Relaxed structures: amorphous Sb32Ge7Se61

A learned potential made each cell by melting and quenching, and DFT then relaxed it at 0 K.

A cell of the glass, with its volume free (7 Ge, 32 Sb and 61 Se atoms), relaxed in r2SCAN+rVV10:
100
Lattice="14.5526 0 0 0 14.5526 0 0 0 14.5526" pbc="T T T"
Ge 12.233 5.181 0.138
Se 1.268 10.153 0.42
Sb 8.667 6.8 0.535
Sb 11.08 9.999 0.461
Sb 3.833 10.739 0.657
Se 3.244 1.402 0.802
Se 9.022 11.546 0.898
Ge 0.688 12.23 1.398
Se 7.972 1.359 1.703
Se 6.562 8.876 1.804
Sb 13.813 2.721 1.928
Se 3.141 6.837 1.933
Se 11.882 0.962 2.228
Se 11.013 8.094 2.228
Sb 9.719 3.356 2.328
Sb 2.739 3.406 2.475
Se 12.711 5.017 2.478
Se 2.522 12.856 2.747
Se 5.3 3.764 2.823
Se 8.225 5.412 2.884
Se 13.403 12.065 2.905
Sb 5.785 1.098 3.121
Ge 4.997 7.879 3.124
Sb 9.321 12.826 3.153
Se 6.771 12.494 3.605
Se 14.296 8.367 3.801
Sb 0.82 0.237 3.859
Ge 1.975 7.592 3.881
Sb 9.107 8.552 4.146
Se 3.544 9.354 4.35
Se 2.791 1.791 4.538
Se 10.381 10.867 4.502
Ge 11.793 1.496 4.562
Sb 0.467 11.18 4.829
Se 13.876 2.551 4.918
Se 10.037 3.035 4.901
Se 1.824 5.637 5.248
Se 5.873 6.867 5.176
Sb 6.653 4.279 5.307
Se 6.846 1.288 5.509
Se 11.622 14.059 5.791
Ge 6.793 12.167 5.986
Se 0.87 13.55 6.135
Se 10.408 7.76 6.269
Se 4.503 12.757 6.274
Se 7.212 9.853 6.412
Sb 13.889 8.114 6.474
Se 13.176 10.6 6.593
Se 4.476 3.926 6.863
Sb 4.645 0.827 7.03
Sb 3.562 6.538 7.067
Se 1.756 8.974 7.208
Sb 9.578 10.654 7.299
Se 8.434 13.126 7.296
Sb 13.132 0.518 7.69
Se 8.131 4.421 7.851
Sb 0.545 3.723 8.064
Se 12.758 4.843 8.157
Sb 8.172 7.185 8.355
Sb 2.808 12.21 8.652
Se 6.434 0.945 8.944
Se 10.885 1.484 8.866
Se 2.105 5.476 9.235
Se 2.608 0.117 9.299
Sb 5.939 4.232 9.26
Se 13.216 13.028 9.262
Se 5.638 6.855 9.438
Se 8.47 9.791 9.766
Sb 1.892 8.561 9.923
Se 5.103 11.601 9.893
Se 13.896 8.288 10.096
Se 14.507 2.373 10.244
Sb 12.085 3.379 10.226
Se 9.725 6.369 10.311
Sb 10.995 13.446 10.521
Sb 5.044 0.014 10.94
Sb 10.516 8.785 10.995
Se 1.594 11.092 11.011
Se 4.134 2.497 11.719
Se 7.625 3.977 11.806
Sb 14.33 6.235 11.757
Ge 3.832 11.194 11.883
Se 12.045 11.577 12.198
Se 11.538 0.663 12.34
Sb 3.55 5.554 12.292
Se 7.223 0.339 12.549
Sb 7.026 6.408 12.644
Se 1.845 7.591 12.648
Sb 1.963 1.919 13.145
Se 4.664 9.355 13.079
Se 9.274 9.049 13.286
Sb 6.276 2.47 13.543
Se 3.863 12.865 13.55
Se 1.618 4.446 13.655
Se 13.034 7.237 13.804
Se 13.124 3.144 13.883
Se 10.026 4.872 13.925
Sb 12.083 13.354 14.077
Se 5.143 5.663 14.29
Se 0.112 13.837 14.269

A cell of the glass, with its volume free (7 Ge, 32 Sb and 61 Se atoms), relaxed in r2SCAN+rVV10:
100
Lattice="14.5405 0 0 0 14.5405 0 0 0 14.5405" pbc="T T T"
Sb 11.692 3.676 0.022
Se 6.24 5.064 0.448
Se 10.591 1.389 0.513
Sb 5.207 9.181 0.537
Sb 8.058 3.071 0.937
Se 4.084 2.009 1.403
Se 2.895 9.312 1.775
Se 6.586 10.971 1.821
Se 2.91 5.582 1.898
Ge 4.822 4.147 2.045
Se 7.532 14.514 2.123
Se 13.204 13.322 2.431
Se 3.574 13.391 2.463
Sb 11.827 6.641 2.687
Se 13.798 9.436 2.668
Sb 11.778 11.156 2.656
Se 10.872 4.19 3.135
Se 9.803 8.274 3.121
Ge 3.511 7.492 3.189
Sb 5.252 0.611 3.338
Se 0.099 3.872 3.353
Sb 7.476 6.038 3.519
Sb 4.681 11.311 3.663
Sb 0.783 1.303 3.782
Se 5.648 7.93 4.054
Se 5.837 4.034 4.189
Sb 8.517 11.835 4.529
Se 1.744 7.561 4.836
Se 1.366 11.846 4.795
Sb 12.674 4.039 5.143
Se 12.761 6.674 5.113
Sb 8.532 1.381 5.246
Sb 2.299 4.59 5.171
Sb 14.155 9.95 5.203
Se 6.197 12.818 5.229
Se 11.855 11.223 5.273
Se 2.749 1.907 5.363
Se 13.554 0.943 5.66
Sb 9.956 8.186 5.787
Se 8.426 6.03 5.909
Se 9.777 13.74 5.895
Se 8 9.922 6.168
Se 6.541 1.506 6.947
Se 4.289 9.884 6.865
Se 10 2.657 6.982
Se 0.491 4.493 7.061
Se 4.219 5.833 7.101
Sb 2.718 7.908 7.341
Sb 2.032 11.489 7.322
Se 3.312 13.76 7.272
Sb 0.519 1.898 7.626
Se 14.008 12.824 8.138
Se 13.271 8.905 8.237
Se 10.964 5.841 8.257
Ge 8.273 2.03 8.497
Se 3.651 2.757 8.631
Sb 11.384 14.192 8.711
Se 7.367 7.26 8.81
Se 12.883 2.759 8.902
Sb 5.171 12.865 8.855
Se 10.679 11.771 9.265
Se 8.842 0.023 9.641
Sb 13.124 11.077 9.796
Sb 4.124 4.955 9.889
Se 7.601 3.663 10.043
Sb 12.441 7.199 10.012
Sb 9.14 5.834 10.138
Se 1.572 5.588 10.277
Se 3.222 11.893 10.327
Se 10.407 8.841 10.41
Se 5.664 0.198 10.657
Ge 3.789 1.625 10.71
Ge 6.77 8.327 10.793
Se 4.383 8.188 10.902
Se 6.981 10.72 10.94
Se 1.698 0.481 11.033
Ge 13.077 2.24 11.206
Se 12.285 14.456 11.341
Ge 4.662 10.474 11.49
Se 0.444 8.785 11.797
Se 11.279 3.641 11.906
Se 4.157 3.324 12.268
Sb 0.845 3.118 12.392
Sb 9.718 0.885 12.456
Sb 1.851 6.716 12.622
Se 7.681 7.351 12.765
Sb 9.731 9.082 12.905
Se 7.167 1.884 13.291
Se 8.987 13.029 13.371
Sb 2.314 14.418 13.568
Se 14.524 5.295 13.75
Se 11.556 7.378 13.652
Se 4.077 11.053 13.661
Se 12.128 11.014 13.765
Se 0.877 12.318 13.785
Sb 13.648 8.931 14.058
Sb 6.736 13.952 14.264
Sb 13.153 13.484 14.357
Se 0.464 1.492 14.509
Se 9.468 5.025 14.513

A cell of the glass, with its volume free (7 Ge, 32 Sb and 61 Se atoms), relaxed in r2SCAN+rVV10:
100
Lattice="14.4875 0 0 0 14.4875 0 0 0 14.4875" pbc="T T T"
Se 0.583 1.398 0.102
Se 6.058 1.636 0.27
Se 5.515 5.425 0.905
Sb 11.149 1.227 1.099
Se 12.653 4.316 1.112
Se 11.971 7.841 1.119
Sb 13.449 9.97 1.138
Se 1.498 12.213 1.091
Se 9.27 6.105 1.345
Sb 3.987 13.173 1.316
Sb 3.543 3.634 1.466
Ge 0.725 14.31 1.862
Se 1.51 5.111 1.958
Se 3.372 8.531 2.035
Se 9.34 14.075 2.026
Sb 9.84 9.159 2.053
Se 11.412 11.234 2.26
Sb 5.585 9.771 2.408
Sb 7.492 4.609 2.474
Se 13.142 13.899 3.018
Se 2.585 0.611 3.125
Se 0.189 9.405 3.448
Se 5.101 12.175 3.365
Ge 8.864 0.912 3.918
Se 6.589 1.572 3.938
Se 10.518 2.671 3.902
Se 14.257 2.851 3.94
Se 7.411 6.65 4.106
Se 8.401 11.191 4.088
Se 3.577 5.349 4.668
Sb 12.53 1.236 4.931
Sb 12.899 10.451 4.942
Se 11.108 8.484 5.022
Se 4.71 9.155 4.99
Ge 5.294 6.789 5.199
Se 13.759 6.273 5.385
Sb 1.201 14.36 5.429
Se 2.604 12.193 5.627
Ge 9.445 10.021 5.736
Se 9.004 14.343 6.045
Sb 0.906 3.754 6.129
Sb 1.433 7.609 6.12
Ge 6.137 10.795 6.355
Sb 6.655 0.849 6.499
Se 10.179 5.553 6.683
Se 2.368 1.669 6.906
Se 7.805 8.983 7.106
Se 14.284 9.472 7.183
Se 7.169 3.261 7.41
Se 5.676 6.679 7.539
Se 10.672 11.324 7.525
Se 14.089 13.2 7.535
Se 13.205 3.276 7.602
Sb 12.563 5.89 7.69
Sb 9.717 3.249 7.844
Sb 1.602 11.523 7.942
Sb 3.959 4.898 8.172
Se 4.51 10.247 8.238
Se 1.754 6.451 8.471
Se 7.38 13.04 8.841
Se 3.533 13.727 8.85
Se 11.551 0.342 9.242
Sb 8.856 10.554 9.291
Sb 14.05 1.104 9.553
Sb 12.348 12.402 9.632
Sb 8.312 6.394 9.949
Se 10.325 8.2 9.995
Se 9.736 4.198 10.278
Sb 4.815 11.881 10.305
Se 5.013 5.3 10.502
Sb 4.144 8.186 10.539
Sb 3.134 1.005 10.702
Sb 8.677 14.094 10.812
Se 5.742 1.688 10.926
Se 6.577 9.236 11.091
Se 2.734 10.465 11.19
Se 10.2 11.98 11.278
Se 0.131 13.547 11.342
Se 13.362 2.554 11.693
Se 12.908 6.163 11.686
Sb 0.04 8.139 11.812
Se 12.702 9.963 12.285
Se 8.079 6.176 12.551
Se 3.525 13.825 12.642
Sb 10.96 8.002 12.679
Se 7.363 13.063 12.834
Ge 5.728 0.258 12.885
Ge 13.591 0.554 12.929
Sb 5.707 3.754 13.049
Se 3.912 7.343 13.009
Se 3.14 3.545 13.341
Sb 6.93 8.351 13.536
Se 11.717 13.892 13.724
Sb 10.677 4.771 13.999
Se 9.093 9.915 13.96
Sb 0.214 4.978 14.132
Sb 2.912 9.488 14.109
Se 9.344 2.58 14.209
Se 0.558 7.612 14.343
Se 5.068 11.044 14.321

A cell of the glass, with its volume free (7 Ge, 32 Sb and 61 Se atoms), relaxed in r2SCAN+rVV10:
100
Lattice="14.5081 0 0 0 14.5081 0 0 0 14.5081" pbc="T T T"
Se 3.753 8.47 0.523
Se 4.805 14.043 0.576
Se 9.362 11.607 0.736
Se 12.663 10.108 0.976
Se 1.559 12.424 1.025
Se 5.446 3.24 1.135
Se 12.769 14.331 1.096
Sb 0.773 9.954 1.234
Se 2.027 4.961 1.441
Ge 5.704 7.37 1.467
Se 8.924 4.294 1.856
Sb 10.71 6.377 1.971
Se 1.869 1.405 2.122
Se 12.589 4.374 2.347
Sb 10.631 2.264 2.386
Ge 11.006 11.126 2.381
Se 7.243 8.842 2.502
Se 8.175 0.767 2.559
Sb 4.307 0.606 2.909
Sb 5.125 11.254 2.993
Se 5.175 5.976 3.305
Sb 13.926 13.586 3.259
Se 1.175 10.062 3.767
Se 10.187 9.47 3.887
Se 3.356 12.906 3.911
Se 11.545 12.727 4.067
Sb 1.008 2.608 4.279
Sb 7.888 3.913 4.297
Se 13.213 1.291 4.486
Se 13.071 7.178 4.465
Sb 1.133 7.529 4.497
Se 7.174 11.98 4.532
Sb 6.416 7.83 4.809
Se 4.347 9.633 4.901
Sb 8.698 0.111 4.982
Sb 12.543 9.705 5.027
Se 10.039 2.617 5.104
Se 8.933 6.135 5.238
Se 3.353 4.39 5.679
Se 2.221 0.898 5.859
Se 6.422 1.005 5.948
Se 0.397 12.012 6.663
Sb 6.032 11.16 6.784
Se 1.293 8.525 6.905
Sb 5.778 3.937 7.054
Sb 0.084 0.072 7.175
Se 8.366 9.064 7.219
Se 13.537 5.225 7.405
Se 11.507 13.323 7.413
Se 11.86 9.446 7.511
Se 4.245 12.986 7.565
Sb 2.079 3.461 7.738
Se 8.165 12.64 7.821
Sb 8.411 6.566 7.892
Se 5.817 6.436 7.962
Se 12.061 2.242 8.072
Ge 0.627 6.745 8.346
Sb 6.149 14.493 8.377
Sb 13.064 11.513 8.476
Se 4.355 2.603 8.783
Se 7.841 3.11 9.006
Se 2.513 5.631 9.161
Sb 10.74 0.374 9.391
Ge 12.905 3.989 9.392
Se 1.608 14.436 9.382
Sb 8.755 10.638 9.619
Se 13.729 7.611 10.04
Se 6.148 10.46 10.098
Sb 2.559 11.114 10.248
Se 3.018 8.516 10.717
Se 11.316 5.103 10.762
Ge 0.123 0.917 10.925
Se 0.111 3.305 10.917
Sb 6.369 3.876 10.983
Se 12.584 14.218 11.13
Se 8.504 7.603 11.272
Se 9.22 12.814 11.433
Ge 0.826 8.482 11.542
Sb 10.239 2.88 11.574
Se 0.287 10.807 11.584
Se 5.193 1.7 12.016
Se 11.382 9.624 12.089
Sb 6.108 12.109 12.134
Sb 6.114 8.09 12.269
Se 3.525 12.063 12.404
Se 3.582 5.257 12.644
Se 8.268 3.888 12.811
Se 1.223 0.591 12.993
Sb 10.981 11.963 13.173
Se 0.363 7.237 13.52
Sb 9.644 8.322 13.573
Se 6.776 10.164 13.733
Sb 14.234 13.12 13.825
Se 11.37 2.191 13.873
Se 11.278 6.244 13.993
Sb 6.564 1.349 14.235
Se 6.924 6.446 14.197
Sb 3.182 3.215 14.313
Ge 2.515 6.552 14.275
Sb 13.394 3.75 14.493

A cell of the glass, with its volume free (7 Ge, 32 Sb and 61 Se atoms), relaxed in r2SCAN+rVV10:
100
Lattice="14.5396 0 0 0 14.5396 0 0 0 14.5396" pbc="T T T"
Se 0.439 2.846 0.246
Sb 3.874 10.896 0.221
Se 6.763 6.394 0.43
Sb 12.436 3.155 0.62
Se 4.344 3.449 0.6
Se 0.8 11.301 0.943
Sb 7.611 11.564 1.103
Sb 11.395 12.697 1.148
Se 9.631 0.082 1.226
Se 8.447 3.31 1.191
Ge 4.614 1.23 1.353
Sb 0.732 5.912 1.471
Sb 9.032 5.827 1.554
Se 13.376 14.448 1.783
Se 2.627 0.27 2.222
Se 12.802 5.35 2.216
Se 8.421 9.434 2.552
Se 4.395 7.545 2.715
Se 0.942 8.248 2.736
Se 12.16 9.784 2.75
Sb 5.757 5.32 3.126
Se 5.957 1.32 3.334
Se 5.514 11.943 3.304
Se 2.027 4.617 3.384
Se 8.109 6.024 3.993
Sb 14.004 12.163 4.253
Se 9.655 1.938 4.395
Se 13.809 2.132 4.373
Sb 13.443 8.204 4.372
Sb 10.143 10.33 4.369
Sb 3.917 0.075 4.536
Sb 7.593 13.074 4.633
Sb 2.851 6.749 4.685
Sb 5.881 9.676 4.651
Sb 13.979 4.736 4.985
Se 3.408 10.451 5.355
Se 4.856 5.375 5.641
Se 10.394 8.019 5.591
Se 12.041 13.339 5.573
Se 1.342 13.375 5.687
Se 2.897 2.168 5.856
Se 14.267 10.15 5.912
Ge 0.758 1.14 5.97
Sb 7.722 2.633 5.954
Se 7.492 11.067 6.285
Se 11.736 4.753 6.404
Se 6.673 0.057 6.513
Sb 11.262 2.21 6.454
Se 1.137 4.923 7.05
Sb 2.651 9.032 7.364
Ge 12.851 13.768 7.796
Ge 11.176 8.392 7.861
Sb 4.831 12.483 7.91
Se 9.175 2.719 8.042
Se 14.237 1.174 8.104
Se 5.053 8.454 8.238
Se 6.52 4.927 8.332
Se 13.494 8.273 8.407
Se 10.159 10.448 8.392
Sb 5.026 2.057 8.673
Sb 14.073 5.667 8.933
Se 10.211 6.473 8.893
Sb 3.921 5.813 8.951
Se 13.877 12.009 8.965
Se 2.71 11.117 9.105
Se 10.886 14.069 9.098
Se 3.603 14.397 9.188
Se 2.92 3.278 9.573
Se 6.368 11.691 9.905
Sb 11.58 11.77 10.192
Se 1.511 6.642 10.333
Ge 6.721 4.622 10.635
Sb 4.59 9.953 10.575
Sb 8.875 7.675 10.717
Se 14.328 2.95 10.94
Se 6.405 2.229 10.984
Sb 11.74 3.351 11.282
Se 4.982 6.099 11.374
Se 14.526 9.987 11.556
Se 8.69 5.236 11.793
Sb 13.136 7.712 11.768
Sb 4.765 14.128 12.071
Se 10.726 8.653 12.228
Sb 3.511 3.306 12.299
Se 8.749 13.02 12.319
Se 3.238 11.959 12.42
Se 2.61 0.891 12.65
Sb 0.829 4.512 12.717
Se 11.769 1.211 12.769
Se 11.887 4.964 13.306
Sb 9.216 0.892 13.386
Se 12.498 12.439 13.401
Ge 0.639 9.601 13.802
Se 9.536 11.337 13.756
Se 2.836 8.663 13.887
Ge 6.752 4.042 14.047
Se 6.248 9.994 14.108
Sb 0.157 13.562 14.296
Se 13.52 8.019 14.364
Se 5.908 14.332 14.515

A cell of the glass, with its volume free (7 Ge, 32 Sb and 61 Se atoms), relaxed in r2SCAN+rVV10:
100
Lattice="14.4508 0 0 0 14.4508 0 0 0 14.4508" pbc="T T T"
Se 4.166 10.427 0.118
Ge 4.637 2.506 0.225
Se 2.416 3.747 0.271
Se 8.923 2.207 0.628
Se 10.117 5.848 0.65
Se 7.16 7.849 0.597
Se 13.507 0.382 0.677
Ge 10.777 3.602 1.079
Sb 1.772 10.407 1.149
Se 14.119 6.203 1.248
Se 11.859 9.354 1.199
Se 2.761 13.902 1.19
Se 7.974 11.546 1.286
Sb 12.996 12.38 1.642
Sb 14.031 2.663 1.917
Sb 3.999 5.386 2.116
Sb 8.022 5.989 2.423
Sb 12.01 7.069 2.513
Se 5.047 3.108 2.61
Se 2.644 8.527 2.729
Sb 6.637 9.767 2.651
Se 10.772 12.821 2.916
Se 6.617 14.409 2.919
Ge 0.91 6.954 3.144
Se 11.761 3.136 3.213
Se 8.939 8.377 3.27
Se 0.86 1.079 3.592
Se 4.036 11.906 3.731
Sb 8.263 1.758 3.838
Se 14.422 11.993 3.784
Se 2.177 5.115 3.969
Se 5.687 6.752 3.997
Sb 4.485 14.383 4.413
Se 13.705 7.593 4.644
Sb 11.661 14.297 4.837
Se 9.565 5.576 5.117
Sb 12.672 10.542 5.11
Se 7.415 10.786 5.168
Se 6.702 2.881 5.602
Se 9.237 0.218 5.673
Sb 8.162 7.898 5.828
Ge 1.06 1.595 5.857
Sb 4.996 11.16 6.098
Sb 4.812 5.599 6.224
Se 3.948 8.008 6.536
Se 1.318 13.753 6.525
Se 3.065 2.545 6.692
Ge 8.325 4.248 6.659
Se 11.809 12.462 6.734
Se 5.506 13.639 6.753
Se 13.647 2.679 6.868
Se 0.023 9.815 6.855
Se 10.298 8.728 7.047
Se 0.696 5.883 7.307
Se 9.802 2.795 7.847
Se 6.969 5.707 7.923
Sb 9.209 10.905 8.032
Sb 2.338 7.592 8.529
Se 6.791 9.768 8.477
Sb 2.912 14.347 8.518
Sb 13.186 0.724 8.61
Sb 1.631 3.883 8.654
Sb 14.432 11.626 8.689
Se 6.225 1.67 8.873
Se 11.913 5.77 8.925
Se 2.593 11.681 9
Se 3.661 5.481 9.353
Se 9.421 14.095 9.553
Ge 10.747 3.901 9.719
Se 0.883 0.756 10.045
Sb 6.871 14.058 10.249
Se 10.441 10.259 10.272
Se 12.341 2.303 10.516
Se 0.063 9.722 10.489
Sb 13.759 6.541 10.611
Ge 6.301 9.275 10.74
Se 4.04 8.72 10.864
Sb 6.209 3.231 11.03
Sb 11.068 12.678 10.982
Se 3.632 2.63 11.399
Se 7.449 7.328 11.484
Se 9.345 4.217 11.621
Se 0.329 4.282 11.58
Sb 2.128 10.859 11.802
Se 6.806 11.163 12.149
Se 3.723 13.518 12.056
Sb 2.755 4.892 12.34
Se 7.081 1.121 12.413
Se 12.141 7.046 12.591
Sb 10.026 1.893 12.706
Se 0.193 12.425 12.907
Sb 5.523 6.863 13.222
Sb 12.962 9.416 13.199
Sb 1.54 0.11 13.4
Se 10.132 12.687 13.397
Se 1.081 8.766 13.609
Sb 8.855 10.362 13.59
Se 12.241 3.238 13.743
Se 6.294 4.442 13.847
Sb 4.837 12.991 14.343
